Relaxed structures from a DFT study of InCl3 adsorbed on α-quartz SiO2(0001) with 9.7 geminal silanols per nm²

They can include metastable forms and reference structures, such as a clean host or a free molecule. Learned potentials proposed many of the starting structures, and made any amorphous part.

A slab (Cl3H28InO84Si35), relaxed in r2SCAN+rVV10 with the first 56 atoms held:
151
Lattice="12.8783 0 0 -6.4392 11.153 0 0 0 30" pbc="T T F"
O 4.898 0.035 5
H 0.004 0.703 5.009
O 0.299 1.628 5
H 8.283 2.296 5.009
O 8.578 3.221 5
H 3.683 3.89 5.009
O 3.978 4.815 5
H -0.916 5.483 5.009
O -0.621 6.408 5
H 7.363 7.076 5.009
O 7.658 8.001 5
H 2.764 8.669 5.009
O 3.058 9.595 5
H -1.836 10.263 5.009
H 6.634 0.006 5.192
H 2.035 1.599 5.192
H 10.314 3.192 5.192
H 5.714 4.786 5.192
H 1.115 6.379 5.192
H -3.485 7.972 5.192
H 4.794 9.565 5.192
O 7.541 0.274 5.441
O 2.942 1.867 5.441
O -1.658 3.46 5.441
O 6.621 5.053 5.441
O 2.022 6.647 5.441
O -2.578 8.24 5.441
O 5.701 9.833 5.441
Si 4.106 0.968 6.098
Si -0.493 2.562 6.098
Si 7.786 4.155 6.098
Si 3.187 5.748 6.098
Si -1.413 7.341 6.098
Si 6.866 8.935 6.098
Si 2.267 10.528 6.098
O 9.677 0.513 6.697
O 5.077 2.107 6.697
O 0.478 3.7 6.697
O 8.757 5.293 6.697
O 4.157 6.887 6.697
O -0.442 8.48 6.697
O -5.042 10.073 6.697
O -0.869 1.538 7.291
O 7.41 3.131 7.291
O 2.81 4.724 7.291
O -1.789 6.317 7.291
O 6.49 7.911 7.291
O 1.891 9.504 7.291
O -2.709 11.097 7.291
Si 10.744 0.739 7.89
Si 6.144 2.333 7.89
Si 1.545 3.926 7.89
Si -3.054 5.519 7.89
Si 5.224 7.113 7.89
Si 0.625 8.706 7.89
Si -3.974 10.299 7.89
O 6.621 0.915 8.481
O 2.024 2.513 8.499
O 10.318 4.095 8.457
O 5.686 5.69 8.488
O 1.099 7.295 8.504
O -3.51 8.873 8.48
O 4.78 10.474 8.486
O 10.047 1.567 9.085
O 5.465 3.165 9.099
O 0.859 4.766 9.088
O 9.152 6.346 9.101
O 4.543 7.946 9.095
O -0.06 9.551 9.091
O -4.634 11.138 9.103
Si 1.756 1.477 9.71
Si 10.006 3.068 9.663
Si 5.414 4.66 9.704
Si 0.822 6.253 9.709
Si -3.775 7.844 9.697
Si 4.504 9.44 9.697
Si -0.086 11.045 9.703
O 8.544 3.313 10.29
O 4.917 0.139 10.4
O 0.286 1.669 10.36
O 3.961 4.857 10.38
O -0.631 6.463 10.384
O 7.645 8.035 10.364
O 3.054 9.647 10.373
O 7.503 0.127 10.814
O -1.753 3.281 10.807
O 6.547 4.905 10.831
O 1.957 6.467 10.843
O -2.632 8.096 10.812
O 5.648 9.67 10.815
O 2.882 1.722 10.851
Si 7.868 4.22 11.446
Si 4.195 1.056 11.522
Si -0.452 2.6 11.454
Si 3.246 5.767 11.511
Si -1.34 7.411 11.489
Si 6.936 8.969 11.479
Si 2.352 10.588 11.488
O 0.603 3.722 11.933
O 9.867 0.522 11.996
O 8.935 5.313 11.958
O -0.27 8.501 12.001
O -4.862 10.054 11.979
O 5.228 2.156 12.091
O 4.304 6.846 12.06
O 7.481 3.327 12.727
O 3.724 0.186 12.801
O -0.863 1.789 12.787
O 2.767 4.888 12.789
O -1.809 6.591 12.799
O 6.479 8.138 12.784
O 1.898 9.755 12.793
Si 1.434 4.12 13.249
Si 10.775 0.877 13.292
Si 6.261 2.448 13.315
Si -3.058 5.675 13.269
Si 5.248 7.235 13.321
Si 0.653 8.852 13.29
Si -3.976 10.451 13.276
O 6.993 1.155 13.95
H 1.663 1.847 13.988
O -2.302 4.427 13.974
O 6.028 6.003 14.019
O 1.397 7.607 14
O 5.102 10.78 13.98
O 1.925 2.811 14.127
O -3.297 9.226 14.072
H 0.556 0.027 14.237
O 1.501 0.276 14.187
H 6.562 0.302 14.171
H 10.175 3.564 14.198
O 0.527 5.052 14.226
H 0.963 6.763 14.233
H -3.689 8.341 14.211
H 4.695 9.919 14.205
H 8.909 1.551 14.315
O 9.86 1.765 14.309
H -0.424 4.83 14.268
H 5.629 5.164 14.322
H 7.933 6.35 14.28
O 8.886 6.562 14.271
O 4.352 8.156 14.33
H -1.211 9.573 14.34
O -0.258 9.756 14.306
O 5.527 3.368 14.441
H 3.405 7.938 14.384
H 5.168 2.898 15.213
In 2.316 2.999 16.299
Cl 3.201 5.161 16.339
Cl 4.062 1.417 16.458
Cl 0.206 2.459 17.078

A slab (Cl3H28InO84Si35), relaxed in r2SCAN+rVV10 with the first 56 atoms held:
151
Lattice="12.8783 0 0 -6.4392 11.153 0 0 0 30" pbc="T T F"
O 4.898 0.035 5
H 0.004 0.703 5.009
O 0.299 1.628 5
H 8.283 2.296 5.009
O 8.578 3.221 5
H 3.683 3.89 5.009
O 3.978 4.815 5
H -0.916 5.483 5.009
O -0.621 6.408 5
H 7.363 7.076 5.009
O 7.658 8.001 5
H 2.764 8.669 5.009
O 3.058 9.595 5
H -1.836 10.263 5.009
H 6.634 0.006 5.192
H 2.035 1.599 5.192
H 10.314 3.192 5.192
H 5.714 4.786 5.192
H 1.115 6.379 5.192
H -3.485 7.972 5.192
H 4.794 9.565 5.192
O 7.541 0.274 5.441
O 2.942 1.867 5.441
O -1.658 3.46 5.441
O 6.621 5.053 5.441
O 2.022 6.647 5.441
O -2.578 8.24 5.441
O 5.701 9.833 5.441
Si 4.106 0.968 6.098
Si -0.493 2.562 6.098
Si 7.786 4.155 6.098
Si 3.187 5.748 6.098
Si -1.413 7.341 6.098
Si 6.866 8.935 6.098
Si 2.267 10.528 6.098
O 9.677 0.513 6.697
O 5.077 2.107 6.697
O 0.478 3.7 6.697
O 8.757 5.293 6.697
O 4.157 6.887 6.697
O -0.442 8.48 6.697
O -5.042 10.073 6.697
O -0.869 1.538 7.291
O 7.41 3.131 7.291
O 2.81 4.724 7.291
O -1.789 6.317 7.291
O 6.49 7.911 7.291
O 1.891 9.504 7.291
O -2.709 11.097 7.291
Si 10.744 0.739 7.89
Si 6.144 2.333 7.89
Si 1.545 3.926 7.89
Si -3.054 5.519 7.89
Si 5.224 7.113 7.89
Si 0.625 8.706 7.89
Si -3.974 10.299 7.89
O 6.624 0.916 8.485
O 2.016 2.503 8.481
O 10.3 4.101 8.486
O 5.699 5.694 8.485
O 1.099 7.287 8.489
O -3.502 8.875 8.476
O 4.766 10.471 8.49
O 10.065 1.574 9.096
O 5.464 3.171 9.094
O 0.873 4.755 9.098
O 9.135 6.349 9.091
O 4.55 7.95 9.1
O -0.05 9.546 9.095
O -4.651 11.13 9.097
Si 1.746 1.474 9.697
Si 10.025 3.068 9.698
Si 5.427 4.665 9.701
Si 0.828 6.249 9.696
Si -3.786 7.845 9.686
Si 4.51 9.444 9.711
Si -0.082 11.04 9.702
O -0.642 6.435 10.343
O 4.909 0.107 10.381
O 0.292 1.679 10.369
O 8.571 3.278 10.369
O 3.977 4.888 10.376
O 7.644 8.061 10.361
O 3.067 9.645 10.412
O 7.504 0.123 10.818
O 2.888 1.712 10.816
O -1.715 3.298 10.822
O 6.571 4.901 10.82
O 1.957 6.489 10.829
O -2.643 8.074 10.806
O 5.663 9.696 10.817
Si -1.348 7.375 11.449
Si 4.195 1.05 11.485
Si -0.417 2.612 11.484
Si 7.866 4.211 11.486
Si 3.262 5.813 11.496
Si 6.956 9.005 11.482
Si 2.338 10.58 11.515
O -0.262 8.473 11.924
O 5.242 2.167 11.985
O 0.648 3.71 11.99
O 8.937 5.299 12.002
O 4.319 6.912 12.018
O -4.833 10.079 11.991
O 9.832 0.508 12.068
O 3.755 0.212 12.794
O -0.859 1.778 12.793
O 7.413 3.366 12.788
O 2.814 4.958 12.791
O -1.773 6.565 12.779
O 6.504 8.173 12.788
O 1.834 9.74 12.804
Si 0.662 8.725 13.222
Si 10.787 0.877 13.328
Si 6.119 2.544 13.298
Si 1.567 4.052 13.28
Si -3.022 5.666 13.288
Si 5.258 7.274 13.294
Si -3.916 10.442 13.279
O 1.445 7.494 13.902
O -3.126 9.184 13.946
O 2.318 2.8 13.977
O -2.28 4.426 14.008
O 6.009 6.027 13.994
O 5.107 10.786 14.025
O 6.743 1.281 14.1
H -1.372 9.33 14.118
H 1.916 1.941 14.209
H 10.197 3.556 14.212
H 5.583 5.168 14.199
H 1.029 6.641 14.157
H -3.539 8.32 14.166
O 1.596 0.139 14.318
O 9.912 1.81 14.347
H 4.239 3.27 14.271
O 5.191 3.479 14.265
H -0.297 4.76 14.327
O 0.659 4.945 14.306
H 7.994 6.406 14.296
O 8.949 6.595 14.282
O 4.372 8.186 14.318
O -0.403 9.361 14.334
H 4.695 9.927 14.25
H -5.798 11.095 14.314
H 3.423 7.993 14.384
H 8.993 1.546 14.503
H 6.228 0.986 14.872
Cl 2.257 10.124 16.299
In -0.015 9.602 16.484
Cl 5.063 0.362 16.662
Cl -0.732 7.568 17.313

A slab (Cl3H28InO84Si35), relaxed in r2SCAN+rVV10 with the first 56 atoms held:
151
Lattice="12.8783 0 0 -6.4392 11.153 0 0 0 30" pbc="T T F"
O 4.898 0.035 5
H 0.004 0.703 5.009
O 0.299 1.628 5
H 8.283 2.296 5.009
O 8.578 3.221 5
H 3.683 3.89 5.009
O 3.978 4.815 5
H -0.916 5.483 5.009
O -0.621 6.408 5
H 7.363 7.076 5.009
O 7.658 8.001 5
H 2.764 8.669 5.009
O 3.058 9.595 5
H -1.836 10.263 5.009
H 6.634 0.006 5.192
H 2.035 1.599 5.192
H 10.314 3.192 5.192
H 5.714 4.786 5.192
H 1.115 6.379 5.192
H -3.485 7.972 5.192
H 4.794 9.565 5.192
O 7.541 0.274 5.441
O 2.942 1.867 5.441
O -1.658 3.46 5.441
O 6.621 5.053 5.441
O 2.022 6.647 5.441
O -2.578 8.24 5.441
O 5.701 9.833 5.441
Si 4.106 0.968 6.098
Si -0.493 2.562 6.098
Si 7.786 4.155 6.098
Si 3.187 5.748 6.098
Si -1.413 7.341 6.098
Si 6.866 8.935 6.098
Si 2.267 10.528 6.098
O 9.677 0.513 6.697
O 5.077 2.107 6.697
O 0.478 3.7 6.697
O 8.757 5.293 6.697
O 4.157 6.887 6.697
O -0.442 8.48 6.697
O -5.042 10.073 6.697
O -0.869 1.538 7.291
O 7.41 3.131 7.291
O 2.81 4.724 7.291
O -1.789 6.317 7.291
O 6.49 7.911 7.291
O 1.891 9.504 7.291
O -2.709 11.097 7.291
Si 10.744 0.739 7.89
Si 6.144 2.333 7.89
Si 1.545 3.926 7.89
Si -3.054 5.519 7.89
Si 5.224 7.113 7.89
Si 0.625 8.706 7.89
Si -3.974 10.299 7.89
O 6.605 0.912 8.49
O 2.025 2.509 8.486
O 10.295 4.095 8.48
O 5.699 5.694 8.486
O 1.1 7.288 8.486
O -3.5 8.88 8.488
O 4.778 10.469 8.476
O 10.066 1.57 9.097
O 5.466 3.167 9.096
O 0.864 4.764 9.093
O 9.153 6.348 9.098
O 4.535 7.943 9.091
O -0.049 9.544 9.1
O -4.649 11.139 9.095
Si 1.758 1.481 9.702
Si 10.024 3.067 9.696
Si 5.425 4.662 9.698
Si 0.828 6.258 9.701
Si -3.771 7.842 9.696
Si 4.494 9.439 9.687
Si -0.089 11.037 9.711
O 7.637 8.027 10.343
O 4.908 0.086 10.414
O 0.31 1.7 10.381
O 8.57 3.273 10.368
O 3.971 4.87 10.37
O -0.623 6.481 10.375
O 3.045 9.655 10.362
O 7.503 0.137 10.816
O 2.905 1.717 10.818
O -1.713 3.305 10.815
O 6.563 4.892 10.822
O 1.971 6.492 10.822
O -2.642 8.082 10.829
O 5.637 9.667 10.807
Si 6.931 8.966 11.449
Si 4.178 1.022 11.516
Si -0.406 2.644 11.483
Si 7.861 4.206 11.483
Si 3.265 5.802 11.487
Si -1.336 7.406 11.496
Si 2.357 10.599 11.482
O -4.861 10.064 11.926
O 9.886 0.52 11.99
O 0.639 3.764 11.981
O 8.927 5.304 11.989
O 4.336 6.89 12.003
O -0.278 8.504 12.017
O 5.233 2.102 12.07
O 3.673 0.18 12.805
O -0.844 1.807 12.794
O 7.421 3.371 12.792
O 2.813 4.956 12.788
O -1.785 6.551 12.791
O 6.506 8.155 12.779
O 1.905 9.766 12.787
Si -3.936 10.317 13.223
Si 10.803 0.882 13.279
Si 6.192 2.467 13.328
Si 1.517 4.136 13.295
Si -3.032 5.645 13.28
Si 5.257 7.257 13.288
Si 0.66 8.866 13.293
O -3.152 9.088 13.903
O 5.155 10.776 13.943
O 6.954 1.22 14.017
O -2.282 4.392 13.976
O 5.999 6.017 14.008
O 1.412 7.619 13.993
O 2.131 2.867 14.094
H -5.971 10.922 14.119
H 6.54 0.362 14.245
H 10.194 3.534 14.209
H 5.598 5.149 14.215
H 0.986 6.76 14.198
H -3.567 8.234 14.159
H 4.742 9.913 14.164
H 8.921 1.532 14.314
O 9.876 1.73 14.319
H -0.361 4.864 14.271
O 0.591 5.072 14.264
H 7.983 6.352 14.328
O 8.939 6.538 14.306
H 3.395 7.999 14.296
O 4.35 8.187 14.282
O -0.227 9.777 14.317
O -5.002 10.95 14.336
O 5.325 3.397 14.356
H -1.177 9.584 14.38
H 4.415 3.119 14.536
H 1.613 2.575 14.865
Cl 4.097 0.58 16.296
In 1.827 0.049 16.484
Cl 0.456 1.955 16.66
Cl 7.56 9.167 17.322

A slab (Cl3H28InO84Si35), relaxed in r2SCAN+rVV10 with the first 56 atoms held:
151
Lattice="12.8783 0 0 -6.4392 11.153 0 0 0 30" pbc="T T F"
O 4.898 0.035 5
H 0.004 0.703 5.009
O 0.299 1.628 5
H 8.283 2.296 5.009
O 8.578 3.221 5
H 3.683 3.89 5.009
O 3.978 4.815 5
H -0.916 5.483 5.009
O -0.621 6.408 5
H 7.363 7.076 5.009
O 7.658 8.001 5
H 2.764 8.669 5.009
O 3.058 9.595 5
H -1.836 10.263 5.009
H 6.634 0.006 5.192
H 2.035 1.599 5.192
H 10.314 3.192 5.192
H 5.714 4.786 5.192
H 1.115 6.379 5.192
H -3.485 7.972 5.192
H 4.794 9.565 5.192
O 7.541 0.274 5.441
O 2.942 1.867 5.441
O -1.658 3.46 5.441
O 6.621 5.053 5.441
O 2.022 6.647 5.441
O -2.578 8.24 5.441
O 5.701 9.833 5.441
Si 4.106 0.968 6.098
Si -0.493 2.562 6.098
Si 7.786 4.155 6.098
Si 3.187 5.748 6.098
Si -1.413 7.341 6.098
Si 6.866 8.935 6.098
Si 2.267 10.528 6.098
O 9.677 0.513 6.697
O 5.077 2.107 6.697
O 0.478 3.7 6.697
O 8.757 5.293 6.697
O 4.157 6.887 6.697
O -0.442 8.48 6.697
O -5.042 10.073 6.697
O -0.869 1.538 7.291
O 7.41 3.131 7.291
O 2.81 4.724 7.291
O -1.789 6.317 7.291
O 6.49 7.911 7.291
O 1.891 9.504 7.291
O -2.709 11.097 7.291
Si 10.744 0.739 7.89
Si 6.144 2.333 7.89
Si 1.545 3.926 7.89
Si -3.054 5.519 7.89
Si 5.224 7.113 7.89
Si 0.625 8.706 7.89
Si -3.974 10.299 7.89
O 6.606 0.912 8.49
O 2.025 2.51 8.486
O 10.296 4.096 8.48
O 5.7 5.695 8.487
O 1.1 7.288 8.485
O -3.5 8.88 8.488
O 4.778 10.469 8.476
O 10.066 1.57 9.097
O 5.465 3.167 9.096
O 0.864 4.764 9.093
O 9.152 6.348 9.098
O 4.534 7.943 9.091
O -0.049 9.544 9.1
O -4.649 11.139 9.095
Si 1.757 1.48 9.702
Si 10.024 3.067 9.696
Si 5.424 4.662 9.698
Si 0.827 6.258 9.701
Si -3.773 7.842 9.696
Si 4.492 9.439 9.686
Si -0.09 11.037 9.71
O 7.635 8.028 10.342
O 4.906 0.086 10.411
O 0.308 1.7 10.38
O 8.569 3.273 10.366
O 3.97 4.87 10.368
O -0.625 6.482 10.374
O 3.043 9.655 10.359
O 7.501 0.137 10.818
O 2.903 1.716 10.819
O -1.714 3.304 10.817
O 6.561 4.891 10.823
O 1.969 6.492 10.822
O -2.644 8.081 10.83
O 5.634 9.666 10.808
Si 6.929 8.966 11.449
Si 4.177 1.02 11.515
Si -0.407 2.642 11.484
Si 7.86 4.205 11.483
Si 3.264 5.802 11.486
Si -1.338 7.405 11.496
Si 2.355 10.597 11.481
O -4.864 10.064 11.926
O 9.884 0.518 11.991
O 0.639 3.76 11.984
O 8.925 5.303 11.989
O 4.335 6.889 12.003
O -0.281 8.504 12.018
O 5.232 2.1 12.069
O 3.673 0.176 12.803
O -0.844 1.803 12.794
O 7.42 3.368 12.791
O 2.812 4.955 12.788
O -1.786 6.548 12.79
O 6.505 8.154 12.778
O 1.904 9.763 12.786
Si -3.937 10.315 13.222
Si 10.802 0.88 13.279
Si 6.19 2.466 13.328
Si 1.517 4.135 13.297
Si -3.033 5.643 13.279
Si 5.256 7.256 13.288
Si 0.659 8.864 13.293
O -3.154 9.084 13.901
O 5.154 10.774 13.945
O 6.951 1.221 14.021
O -2.282 4.39 13.975
O 5.999 6.015 14.007
O 1.41 7.617 13.993
O 2.135 2.869 14.1
H -5.969 10.921 14.121
H 6.538 0.362 14.248
H 10.193 3.531 14.208
H 5.599 5.146 14.213
H 0.984 6.758 14.198
H -3.569 8.231 14.158
H 4.74 9.911 14.166
H 8.921 1.532 14.314
O 9.876 1.729 14.319
H -0.363 4.864 14.27
O 0.589 5.071 14.265
H 7.982 6.35 14.328
O 8.938 6.535 14.306
H 3.394 7.997 14.296
O 4.35 8.185 14.283
O -0.226 9.776 14.319
O -5 10.95 14.336
O 5.319 3.399 14.351
H -1.175 9.585 14.384
H 4.404 3.129 14.518
H 1.619 2.576 14.871
Cl 4.106 0.576 16.288
In 1.838 0.042 16.484
Cl 0.466 1.946 16.669
Cl 7.584 9.156 17.319
